Relaxed point defects in Hf3Sc4N8 (I4/mmm)

Each is one defect in a periodic cell, named by the atoms that it adds and removes. Nearby atoms may have rearranged, and its site needn't be the most stable one. Unless it was free, the lattice is the bulk crystal's, which may come from another functional.

One interstitial He atom (HeHf12N32Sc16), relaxed in r2SCAN with the lattice free:
61
Lattice="6.3514 6.3465 0 0 6.3465 -9.0734 0 25.3861 -18.1468" pbc="T T T"
N 0 28.586 -24.932
Sc 1.574 30.18 -24.933
N 3.175 31.757 -24.934
Sc 4.748 33.355 -24.931
Hf 0 25.404 -22.665
N 1.498 26.975 -22.664
Hf 0 28.533 -22.666
N 4.79 30.266 -22.664
Hf 3.176 31.707 -22.666
N 4.853 33.322 -22.664
N 0 25.373 -20.524
N 0 22.239 -20.4
Sc 1.574 23.833 -20.399
N 3.175 25.411 -20.397
Sc 1.601 27.005 -20.401
Sc 4.747 27.009 -20.4
Sc 4.778 30.18 -20.399
N 3.175 28.546 -20.27
He 0 19.064 -18.129
N 1.621 20.758 -18.129
Hf 0 22.2 -18.129
Hf 3.176 22.23 -18.129
N 1.674 23.802 -18.129
N 4.66 23.793 -18.129
Hf 3.166 25.358 -18.129
N 4.73 27.105 -18.129
N 3.176 22.2 -15.988
N 0 15.89 -15.86
Sc 1.578 17.482 -15.859
N 3.177 19.064 -15.861
Sc 1.604 20.662 -15.858
Sc 4.75 20.659 -15.857
Sc 4.773 23.829 -15.859
N 0 19.025 -15.718
Hf 0 12.711 -13.593
N 1.499 14.282 -13.594
Hf 0 15.84 -13.592
N 1.562 17.573 -13.59
N 4.79 17.572 -13.594
Hf 3.176 19.014 -13.592
N 4.853 20.628 -13.594
N 0 12.678 -11.466
N 0 9.544 -11.324
Sc 1.578 11.136 -11.325
N 3.177 12.718 -11.324
Sc 1.604 14.316 -11.327
Sc 4.75 14.312 -11.328
Sc 4.774 17.483 -11.325
N 3.176 15.853 -11.197
N 1.614 8.051 -9.056
Hf 0 9.484 -9.055
Hf 3.176 9.537 -9.055
N 1.691 11.1 -9.056
N 4.677 11.109 -9.056
Hf 3.186 12.665 -9.055
N 4.738 14.397 -9.056
N 3.175 9.507 -6.914
Sc 1.601 7.966 -6.783
Sc 4.778 11.14 -6.786
N 0 6.334 -6.66
N 1.562 4.879 -4.521
